Relaxed structures from a DFT study of Pt on Ta's site at the stacking fault on (0001) in TaSi2 (P6222)

They can include metastable forms and reference structures, such as a clean host or a free molecule. Learned potentials proposed many of the starting structures, and made any amorphous part.

A guest at one site (PtSi96Ta47), relaxed in r2SCAN:
144
Lattice="9.5525 0 0 -4.7762 8.2727 0 -1.1941 2.0682 26.3505" pbc="T T T"
Si 1.134 0.656 1.038
Si 5.91 0.656 1.038
Ta -1.195 2.069 1.038
Ta 3.581 2.069 1.037
Si 1.252 3.481 1.038
Si 6.028 3.482 1.038
Si -1.255 4.793 1.038
Si 3.522 4.793 1.038
Ta -3.584 6.206 1.038
Ta 1.193 6.205 1.038
Si -1.137 7.619 1.038
Si 3.64 7.617 1.039
Si -0.002 1.31 3.224
Si 4.774 1.311 3.224
Si 2.387 2.824 3.224
Si 7.163 2.825 3.224
Ta -0.002 4.136 3.224
Ta 4.775 4.136 3.225
Si -2.391 5.447 3.224
Si 2.386 5.447 3.224
Si -0.001 6.962 3.223
Si 4.775 6.961 3.225
Ta -2.39 8.271 3.226
Ta 2.386 8.273 3.225
Si 3.64 0.655 5.412
Si 8.414 0.654 5.413
Ta 1.191 2.068 5.409
Ta 5.969 2.067 5.409
Si -1.255 3.479 5.412
Si 3.521 3.481 5.41
Si 1.251 4.791 5.41
Si 6.026 4.793 5.412
Ta -1.197 6.205 5.408
Ta 3.58 6.204 5.409
Si -3.644 7.617 5.413
Si 1.131 7.616 5.412
Si 1.133 0.659 7.598
Si 5.91 0.655 7.596
Ta 3.582 2.068 7.596
Ta 8.356 2.067 7.602
Si 1.247 3.474 7.595
Si 6.024 3.477 7.592
Si -1.256 4.794 7.592
Si 3.523 4.797 7.595
Ta 1.187 6.203 7.597
Ta 5.965 6.203 7.602
Si -1.143 7.614 7.597
Si 3.636 7.612 7.598
Si 0.003 1.29 9.791
Si 4.771 1.291 9.777
Si 2.375 2.849 9.772
Si 7.159 2.844 9.777
Ta -0.001 4.148 9.795
Ta 4.769 4.124 9.797
Si -2.391 5.425 9.776
Si 2.391 5.421 9.773
Si -0.004 6.977 9.777
Si 4.77 6.984 9.79
Ta -2.394 8.275 9.809
Ta 2.387 8.267 9.807
Ta 5.957 2.085 11.934
Ta -1.186 6.173 11.935
Ta 1.198 2.07 11.963
Si -1.203 3.354 11.974
Si 3.535 3.361 11.968
Si 1.237 4.897 11.968
Si 5.971 4.914 11.976
Ta 3.571 6.198 11.959
Si -3.589 7.484 11.98
Si 1.181 7.452 11.988
Si -1.186 9.088 11.99
Si 3.586 9.051 11.98
Si 2.375 1.24 14.222
Si 7.152 1.36 14.222
Si -0.129 2.68 14.229
Si 4.84 2.724 14.223
Ta -2.386 4.135 14.198
Si -0.06 5.55 14.221
Si 4.874 5.563 14.23
Si -2.373 6.905 14.223
Si 2.399 7.023 14.223
Ta 0 8.271 14.202
Ta 4.775 8.264 14.202
Pt 2.524 4.157 14.271
Si 1.17 7.504 16.449
Si -1.167 9.045 16.448
Ta 1.208 2.075 16.457
Ta 5.969 2.082 16.491
Si -1.215 3.394 16.461
Si 3.558 3.361 16.476
Si 1.23 4.903 16.461
Si 5.992 4.887 16.459
Ta -1.184 6.19 16.489
Ta 3.577 6.211 16.471
Si -3.601 7.52 16.454
Si 3.607 9.03 16.452
Si 7.231 2.72 18.649
Ta 0.002 4.145 18.642
Ta 4.777 4.134 18.641
Si -2.45 5.556 18.649
Si 2.334 5.552 18.65
Si 0.07 6.858 18.649
Si 4.84 6.853 18.641
Ta -2.389 8.277 18.635
Ta 2.394 8.272 18.634
Si -4.832 9.699 18.637
Si -0.065 9.69 18.649
Si 2.441 2.724 18.652
Si -0.055 2.726 20.827
Si 4.72 2.724 20.828
Ta -2.387 4.139 20.829
Ta 2.39 4.14 20.834
Si 0.061 5.554 20.829
Si 4.834 5.552 20.827
Si -2.443 6.863 20.827
Si 2.335 6.86 20.825
Ta -4.775 8.276 20.823
Ta 0.001 8.274 20.827
Si -2.331 9.689 20.826
Si 2.446 9.687 20.827
Ta 1.195 2.07 23.014
Ta 5.971 2.07 23.017
Si -1.193 3.381 23.014
Si 3.583 3.379 23.016
Si 1.193 4.898 23.017
Si 5.971 4.895 23.014
Ta -1.194 6.207 23.017
Ta 3.582 6.206 23.015
Si -3.581 7.518 23.013
Si 1.196 7.518 23.015
Si -1.194 9.032 23.016
Si 3.582 9.032 23.013
Si 2.446 2.725 25.201
Si 7.223 2.725 25.203
Ta -0.001 4.138 25.202
Ta 4.776 4.138 25.202
Si -2.446 5.55 25.202
Si 2.33 5.551 25.202
Si 0.059 6.863 25.202
Si 4.835 6.862 25.201
Ta -2.388 8.273 25.202
Ta 2.388 8.275 25.202
Si -4.835 9.687 25.201
Si -0.058 9.686 25.203

A guest at one site (PtSi96Ta47), relaxed in r2SCAN:
144
Lattice="9.5525 0 0 -4.7762 8.2727 0 -1.1941 2.0682 26.3505" pbc="T T T"
Si 1.136 0.656 1.04
Si 5.911 0.656 1.04
Ta 3.583 2.069 1.039
Ta 8.358 2.068 1.039
Si 1.252 3.48 1.04
Si 6.028 3.482 1.039
Si -1.252 4.792 1.041
Si 3.523 4.792 1.039
Ta -3.583 6.205 1.039
Ta 1.193 6.205 1.039
Si -1.136 7.618 1.041
Si 3.641 7.617 1.039
Si -0.001 1.309 3.224
Si 4.774 1.31 3.226
Si 2.389 2.826 3.224
Si 7.166 2.826 3.226
Ta -0.001 4.137 3.231
Ta 4.775 4.135 3.227
Si -2.391 5.447 3.227
Si 2.387 5.448 3.227
Si 0.001 6.963 3.228
Si 4.777 6.961 3.227
Ta -2.388 8.272 3.231
Ta 2.388 8.273 3.227
Si 3.641 0.658 5.415
Si 8.417 0.655 5.413
Ta 1.193 2.068 5.405
Ta 5.97 2.068 5.409
Si -1.254 3.477 5.415
Si 3.521 3.481 5.413
Si 1.25 4.793 5.415
Si 6.025 4.794 5.416
Ta -1.194 6.204 5.415
Ta 3.582 6.204 5.416
Si -3.639 7.616 5.415
Si 1.138 7.615 5.415
Si 1.146 0.659 7.587
Si 5.919 0.653 7.593
Ta -1.192 2.065 7.607
Ta 3.577 2.071 7.606
Si 1.242 3.476 7.588
Si 6.019 3.482 7.593
Si -1.255 4.784 7.598
Si 3.517 4.788 7.597
Ta -3.581 6.208 7.61
Ta 1.192 6.2 7.61
Si -1.136 7.624 7.599
Si 3.645 7.621 7.598
Si 0.031 1.298 9.769
Si 4.784 1.287 9.771
Si 2.357 2.836 9.771
Si 7.153 2.848 9.772
Ta 4.75 4.108 9.805
Ta -0.005 4.158 9.8
Si -2.392 5.432 9.783
Si 2.389 5.414 9.791
Si 0.001 6.973 9.784
Si 4.774 6.995 9.791
Ta -2.385 8.249 9.8
Ta 2.413 8.297 9.804
Pt 1.192 2.066 11.929
Ta 5.969 2.067 11.935
Ta -1.197 6.203 11.944
Ta 3.58 6.203 11.936
Si -1.257 3.4 11.956
Si 3.621 3.386 12.011
Si 5.975 4.908 11.984
Si 1.195 5.015 11.986
Si -3.585 7.391 11.987
Si 1.187 7.499 11.984
Si -1.134 9.009 11.957
Si 3.542 9.019 12.011
Si 2.39 1.351 14.247
Si 7.163 1.36 14.24
Si -0.002 2.783 14.248
Si 4.778 2.775 14.241
Ta -2.364 4.122 14.186
Ta 2.403 4.148 14.195
Si 0.003 5.486 14.22
Si 4.777 5.502 14.229
Si -2.391 6.922 14.22
Si 2.388 6.906 14.23
Ta -0.022 8.286 14.187
Ta 4.763 8.261 14.195
Si 3.554 3.384 16.442
Si 1.22 4.901 16.445
Si 6.001 4.894 16.443
Si -3.606 7.509 16.445
Si 1.165 7.518 16.444
Si 3.612 9.026 16.442
Ta 1.195 2.069 16.466
Ta 5.972 2.069 16.494
Si -1.213 3.377 16.452
Ta -1.193 6.206 16.48
Ta 3.584 6.206 16.495
Si -1.173 9.035 16.452
Si 2.454 2.725 18.639
Si 7.238 2.722 18.646
Ta 0.002 4.138 18.64
Ta 4.778 4.136 18.635
Si 2.319 5.549 18.642
Si -2.453 5.552 18.64
Si 0.068 6.857 18.64
Si 4.848 6.861 18.643
Ta -2.388 8.273 18.64
Ta 2.388 8.274 18.635
Si -4.84 9.686 18.64
Si -0.07 9.688 18.645
Si -0.052 2.722 20.826
Si 4.722 2.725 20.826
Ta -2.387 4.137 20.827
Ta 2.39 4.137 20.828
Si 0.057 5.55 20.826
Si 4.833 5.552 20.825
Si -2.443 6.86 20.826
Si 2.334 6.859 20.825
Ta -4.776 8.274 20.828
Ta 0 8.273 20.827
Si -2.334 9.69 20.826
Si 2.444 9.685 20.826
Ta 1.195 2.068 23.018
Ta 5.971 2.069 23.017
Si -1.193 3.38 23.015
Si 3.582 3.38 23.015
Si 1.194 4.894 23.015
Si 5.971 4.895 23.015
Ta -1.193 6.206 23.017
Ta 3.583 6.205 23.019
Si -3.581 7.517 23.016
Si 1.195 7.515 23.015
Si -1.193 9.032 23.015
Si 3.583 9.031 23.016
Si 2.447 2.724 25.203
Si 7.225 2.726 25.203
Ta 0 4.137 25.203
Ta 4.777 4.137 25.202
Si -2.446 5.549 25.203
Si 2.329 5.548 25.203
Si 0.059 6.861 25.203
Si 4.836 6.862 25.203
Ta -2.387 8.273 25.203
Ta 2.389 8.273 25.203
Si -4.834 9.686 25.203
Si -0.058 9.685 25.203

A guest at one site (PtSi96Ta47), relaxed in r2SCAN:
144
Lattice="9.5525 0 0 -4.7762 8.2727 0 -1.1941 2.0682 26.3505" pbc="T T T"
Si 1.133 0.657 1.038
Si 5.912 0.655 1.038
Ta -1.194 2.069 1.037
Ta 3.581 2.068 1.039
Si 1.252 3.481 1.037
Si 6.031 3.481 1.036
Si -1.253 4.792 1.037
Si 3.521 4.792 1.036
Ta -3.582 6.206 1.039
Ta 1.193 6.204 1.037
Si -1.133 7.616 1.038
Si 3.641 7.618 1.038
Si -0.001 1.31 3.225
Si 4.778 1.307 3.221
Si 2.389 2.821 3.223
Si 7.163 2.828 3.221
Ta 0 4.136 3.227
Ta 4.776 4.136 3.218
Si 2.389 5.444 3.22
Si -2.389 5.451 3.223
Si 0 6.962 3.225
Si 4.775 6.965 3.221
Ta -2.388 8.273 3.22
Ta 2.388 8.273 3.224
Si 3.642 0.658 5.405
Si 8.415 0.666 5.412
Ta 1.193 2.072 5.409
Ta 5.968 2.067 5.401
Si -1.262 3.473 5.406
Si 3.526 3.467 5.395
Si 1.26 4.799 5.406
Si 6.027 4.804 5.396
Ta -1.192 6.199 5.409
Ta 3.584 6.206 5.401
Si -3.643 7.612 5.405
Si 1.137 7.606 5.412
Si 1.144 0.665 7.594
Si 5.904 0.668 7.594
Ta 3.567 2.058 7.599
Ta 8.326 2.076 7.614
Si 1.252 3.476 7.591
Si 5.996 3.496 7.569
Si -1.255 4.795 7.59
Si 3.555 4.775 7.568
Ta -3.57 6.212 7.601
Ta 1.225 6.196 7.614
Si -1.145 7.605 7.595
Si 3.647 7.604 7.594
Si 4.777 1.202 9.791
Si -0.001 1.299 9.787
Si 2.351 2.8 9.761
Si 7.198 2.804 9.807
Ta -0.001 4.135 9.798
Pt 4.77 4.13 9.773
Si -2.354 5.469 9.761
Si 2.353 5.464 9.806
Si -0.001 6.97 9.788
Si 4.774 7.07 9.792
Ta -2.388 8.271 9.808
Ta 2.388 8.27 9.786
Ta 1.22 2.103 11.931
Ta 5.963 2.063 11.937
Ta -1.223 6.162 11.932
Ta 3.586 6.206 11.938
Si -1.206 3.345 12.002
Si 3.613 3.376 12.028
Si 1.206 4.925 12.002
Si 5.937 4.89 12.027
Si -3.593 7.456 11.982
Si 1.179 7.488 11.988
Si -1.185 9.085 11.981
Si 3.597 9.054 11.988
Si 2.393 1.355 14.22
Si 7.166 1.378 14.221
Si 0.001 2.769 14.229
Si 4.781 2.792 14.25
Ta -2.387 4.136 14.221
Ta 2.39 4.136 14.222
Si -0.001 5.502 14.229
Si -2.392 6.915 14.22
Si 2.389 6.895 14.222
Ta 0 8.279 14.197
Ta 4.777 8.266 14.195
Si 4.771 5.48 14.25
Si -1.216 3.373 16.446
Si 1.218 4.903 16.446
Si -3.607 7.511 16.446
Si 1.17 7.514 16.442
Si -1.168 9.036 16.446
Si 3.609 9.035 16.441
Ta 1.199 2.067 16.486
Ta 5.974 2.07 16.492
Si 3.561 3.369 16.456
Si 5.994 4.907 16.455
Ta -1.196 6.21 16.485
Ta 3.581 6.205 16.493
Si 2.455 2.725 18.646
Si 7.234 2.727 18.645
Ta 0.001 4.138 18.639
Ta 4.777 4.138 18.644
Si -2.453 5.55 18.646
Si 2.32 5.549 18.645
Si 0.069 6.864 18.643
Si 4.846 6.864 18.646
Ta -2.388 8.274 18.641
Ta 2.388 8.274 18.637
Si -4.844 9.683 18.642
Si -0.067 9.685 18.646
Si -0.055 2.723 20.827
Si 4.72 2.722 20.829
Ta -2.388 4.138 20.831
Ta 2.388 4.137 20.83
Si 0.057 5.553 20.827
Si 4.833 5.554 20.829
Si -2.444 6.859 20.828
Si 2.333 6.86 20.827
Ta -4.776 8.274 20.83
Ta 0 8.274 20.831
Si -2.332 9.688 20.827
Si 2.445 9.689 20.827
Ta 1.194 2.07 23.018
Ta 5.971 2.069 23.018
Si -1.193 3.38 23.015
Si 3.583 3.38 23.015
Si 1.194 4.895 23.015
Si 5.97 4.895 23.016
Ta -1.193 6.205 23.018
Ta 3.582 6.207 23.019
Si -3.582 7.516 23.015
Si 1.195 7.516 23.015
Si -1.194 9.032 23.016
Si 3.582 9.032 23.016
Si 2.448 2.725 25.203
Si 7.224 2.725 25.201
Ta 0 4.137 25.201
Ta 4.777 4.137 25.201
Si -2.447 5.549 25.202
Si 2.33 5.549 25.202
Si 0.059 6.861 25.202
Si 4.835 6.861 25.202
Ta -2.387 8.274 25.202
Ta 2.389 8.273 25.202
Si -4.834 9.686 25.203
Si -0.058 9.686 25.202

A guest at one site (PtSi96Ta47), relaxed in r2SCAN:
144
Lattice="9.5525 0 0 -4.7762 8.2727 0 -1.1941 2.0682 26.3505" pbc="T T T"
Si 1.052 0.608 1.039
Si 5.962 0.639 1.014
Ta -1.195 2.068 1.044
Pt 3.576 2.066 1.041
Si 1.201 3.498 1.015
Si 6.112 3.529 1.039
Si -1.24 4.8 1.039
Ta -3.583 6.205 1.034
Ta 1.193 6.205 1.039
Si 3.627 7.61 1.039
Si 3.534 4.843 1.062
Si -1.147 7.566 1.063
Si 0.004 1.32 3.234
Si 7.16 2.816 3.234
Ta 0.022 4.115 3.22
Ta 4.774 4.147 3.222
Si -2.388 5.458 3.231
Si 2.384 5.454 3.239
Si 0.003 6.954 3.239
Si 4.775 6.95 3.231
Ta -2.387 8.26 3.224
Ta 2.365 8.294 3.22
Si 4.747 1.323 3.261
Si 2.416 2.814 3.262
Si 8.406 0.65 5.417
Si 3.626 0.65 5.432
Ta 1.195 2.066 5.421
Ta 5.968 2.07 5.421
Si -1.244 3.486 5.417
Si 3.536 3.486 5.432
Si 1.252 4.78 5.423
Si 6.026 4.782 5.421
Ta -1.195 6.205 5.412
Ta 3.58 6.204 5.412
Si -3.641 7.626 5.421
Si 1.135 7.629 5.422
Si 1.13 0.659 7.606
Si 5.907 0.658 7.606
Ta 3.58 2.068 7.611
Ta 8.357 2.068 7.606
Si 1.255 3.477 7.607
Si 6.032 3.476 7.606
Si -1.255 4.794 7.602
Si 3.525 4.796 7.604
Ta 1.192 6.204 7.6
Ta 5.969 6.204 7.603
Si -1.139 7.612 7.604
Si 3.64 7.613 7.601
Si -0.001 1.286 9.785
Si 4.777 1.285 9.788
Si 7.162 2.85 9.786
Si 2.385 2.85 9.789
Ta -0.001 4.137 9.801
Ta 4.776 4.136 9.799
Si -2.387 5.423 9.783
Si 2.388 5.424 9.785
Si -0.003 6.984 9.786
Si 4.772 6.985 9.784
Ta -2.389 8.273 9.799
Ta 2.388 8.272 9.8
Ta 1.193 2.065 11.937
Ta 5.969 2.066 11.938
Ta -1.195 6.201 11.938
Ta 3.581 6.203 11.938
Si -1.205 3.341 11.99
Si 3.571 3.34 11.991
Si 1.206 4.928 11.99
Si 5.981 4.929 11.989
Si -3.594 7.478 11.989
Si 1.182 7.476 11.99
Si -1.184 9.064 11.99
Si 3.593 9.064 11.99
Si 2.39 1.353 14.224
Si 7.166 1.353 14.223
Si 0 2.781 14.223
Si 4.776 2.782 14.224
Ta -2.387 4.136 14.205
Ta 2.389 4.136 14.206
Si 0.002 5.488 14.222
Si 4.778 5.489 14.222
Si -2.389 6.918 14.223
Si 2.388 6.918 14.223
Ta -4.775 8.271 14.205
Ta 0 8.272 14.206
Si -1.217 3.37 16.442
Si 3.559 3.371 16.441
Si 1.22 4.903 16.44
Si 5.997 4.903 16.441
Si -3.604 7.508 16.441
Si 1.171 7.507 16.441
Si -1.168 9.04 16.441
Si 3.608 9.039 16.441
Ta 1.196 2.069 16.489
Ta 5.973 2.069 16.489
Ta -1.192 6.205 16.488
Ta 3.584 6.206 16.489
Si 2.458 2.726 18.637
Si 7.233 2.725 18.641
Ta 0 4.137 18.636
Ta 4.778 4.138 18.636
Si -2.455 5.549 18.641
Si 2.32 5.548 18.637
Si 0.068 6.864 18.64
Si 4.847 6.864 18.64
Ta -2.387 8.273 18.636
Ta 2.389 8.274 18.636
Si -4.843 9.684 18.64
Si -0.065 9.684 18.64
Si -0.056 2.719 20.819
Si 4.724 2.725 20.821
Ta -2.387 4.137 20.827
Ta 2.389 4.137 20.82
Si 0.054 5.55 20.821
Si 4.834 5.556 20.819
Si -2.444 6.859 20.824
Si 2.332 6.856 20.819
Ta -4.775 8.274 20.825
Ta 0.001 8.273 20.831
Si -2.329 9.692 20.819
Si 2.445 9.689 20.824
Ta 1.194 2.072 23.007
Ta 5.97 2.068 23.016
Si -1.186 3.377 23.008
Si 3.594 3.389 22.996
Si 1.184 4.885 22.997
Si 5.962 4.897 23.008
Ta -1.193 6.205 23.016
Ta 3.583 6.202 23.007
Si -3.574 7.522 23.012
Si 1.205 7.51 23.006
Si -1.203 9.038 23.006
Si 3.574 9.025 23.011
Si 7.213 2.729 25.198
Si 2.451 2.756 25.168
Ta -0.01 4.145 25.205
Ta 4.786 4.13 25.205
Si -2.437 5.546 25.199
Si 2.327 5.518 25.168
Si 0.054 6.867 25.189
Si 4.825 6.862 25.195
Ta 2.396 8.243 25.208
Ta -2.395 8.304 25.208
Si -4.824 9.686 25.195
Si -0.053 9.68 25.189

A guest at one site (PtSi96Ta47), relaxed in r2SCAN:
144
Lattice="9.5525 0 0 -4.7762 8.2727 0 -1.1941 2.0682 26.3505" pbc="T T T"
Si 1.146 0.659 1.042
Ta -1.186 2.076 1.035
Ta 3.572 2.061 1.035
Si 1.242 3.478 1.043
Si 3.534 4.79 1.046
Ta 1.201 6.235 1.033
Ta 5.962 6.175 1.032
Si 3.63 7.619 1.046
Si 5.91 0.688 1.074
Si 6.029 3.449 1.074
Si -1.248 4.797 1.052
Si -1.141 7.612 1.052
Si -0.009 1.309 3.233
Si 4.765 1.32 3.244
Si 2.398 2.828 3.233
Si 7.175 2.816 3.244
Ta -0.002 4.136 3.228
Ta 4.776 4.134 3.238
Si -2.399 5.442 3.234
Si 2.379 5.453 3.229
Si 0.011 6.967 3.235
Si 4.785 6.956 3.23
Ta -2.387 8.273 3.228
Ta 2.389 8.276 3.238
Si 3.638 0.657 5.418
Si 8.418 0.651 5.42
Ta 1.194 2.068 5.412
Ta 5.97 2.068 5.42
Si -1.25 3.479 5.418
Si 3.522 3.485 5.42
Si 1.252 4.791 5.415
Si 6.03 4.789 5.421
Ta -1.194 6.204 5.408
Ta 3.582 6.205 5.414
Si -3.642 7.618 5.415
Si 1.133 7.62 5.42
Si 1.134 0.657 7.6
Si 5.909 0.658 7.604
Ta 3.58 2.068 7.603
Ta 8.358 2.068 7.603
Si 1.251 3.478 7.601
Si 6.029 3.477 7.604
Si -1.253 4.796 7.601
Si 3.521 4.796 7.601
Ta 1.192 6.204 7.604
Ta 5.969 6.204 7.604
Si -1.137 7.612 7.602
Si 3.64 7.613 7.602
Si -0.001 1.287 9.784
Si 4.776 1.287 9.784
Si 7.162 2.849 9.785
Si 2.386 2.85 9.785
Ta 0 4.136 9.8
Ta 4.775 4.137 9.799
Si -2.388 5.422 9.784
Si 2.388 5.424 9.784
Si -0.002 6.986 9.785
Si 4.774 6.985 9.786
Ta -2.389 8.273 9.8
Ta 2.387 8.273 9.8
Ta 1.193 2.066 11.936
Ta 5.97 2.065 11.937
Ta -1.195 6.202 11.936
Ta 3.581 6.202 11.937
Si -1.207 3.341 11.989
Si 3.571 3.342 11.989
Si 1.205 4.928 11.99
Si 5.982 4.927 11.989
Si -3.593 7.478 11.989
Si 1.183 7.478 11.989
Si -1.182 9.064 11.989
Si 3.593 9.064 11.99
Si 2.391 1.352 14.221
Si 7.165 1.352 14.223
Si 0 2.782 14.222
Si 4.777 2.781 14.222
Ta -2.387 4.136 14.206
Ta 2.39 4.135 14.206
Si 0.002 5.489 14.222
Si 4.779 5.489 14.221
Si -2.389 6.919 14.222
Si 2.387 6.919 14.223
Ta -4.775 8.272 14.206
Ta 0 8.271 14.205
Si -1.217 3.37 16.442
Si 3.557 3.369 16.439
Si 1.22 4.903 16.441
Si 5.998 4.905 16.438
Si -3.605 7.509 16.442
Si 1.169 7.507 16.443
Si -1.167 9.037 16.441
Si 3.609 9.04 16.443
Ta 1.195 2.067 16.488
Ta 5.972 2.069 16.489
Ta -1.192 6.206 16.489
Ta 3.584 6.206 16.489
Si 2.46 2.726 18.635
Si 7.237 2.727 18.635
Ta 0 4.137 18.634
Ta 4.777 4.137 18.627
Si -2.458 5.548 18.635
Si 2.317 5.546 18.635
Si 0.07 6.864 18.64
Si 4.842 6.865 18.638
Ta -2.387 8.273 18.639
Ta 2.389 8.273 18.636
Si -4.843 9.684 18.64
Si -0.063 9.682 18.637
Si -0.047 2.717 20.821
Si 4.734 2.717 20.806
Ta 2.389 4.138 20.818
Ta 7.163 4.136 20.817
Si 0.047 5.558 20.822
Si 4.82 5.557 20.806
Si -2.443 6.847 20.816
Si 2.335 6.849 20.818
Ta 0 8.275 20.827
Ta 4.776 8.272 20.827
Si -2.332 9.7 20.816
Si 2.441 9.698 20.818
Ta 1.216 2.091 23.024
Ta 5.97 2.054 23.02
Si -1.2 3.388 23.008
Si 3.609 3.39 22.978
Si 1.2 4.887 23.007
Si 5.944 4.884 22.978
Ta -1.216 6.183 23.025
Ta 3.583 6.219 23.021
Si -3.58 7.523 23.003
Si 1.192 7.528 23.011
Si -1.196 9.024 23.003
Si 3.585 9.019 23.011
Si 2.397 2.709 25.227
Si 7.304 2.678 25.202
Ta 0 4.138 25.195
Pt 4.774 4.135 25.193
Si -2.397 5.565 25.227
Si 2.248 5.596 25.202
Si 0.047 6.868 25.203
Si 4.824 6.913 25.178
Ta -2.388 8.273 25.203
Ta 2.388 8.274 25.209
Si -0.047 9.635 25.179
Si -4.823 9.678 25.203
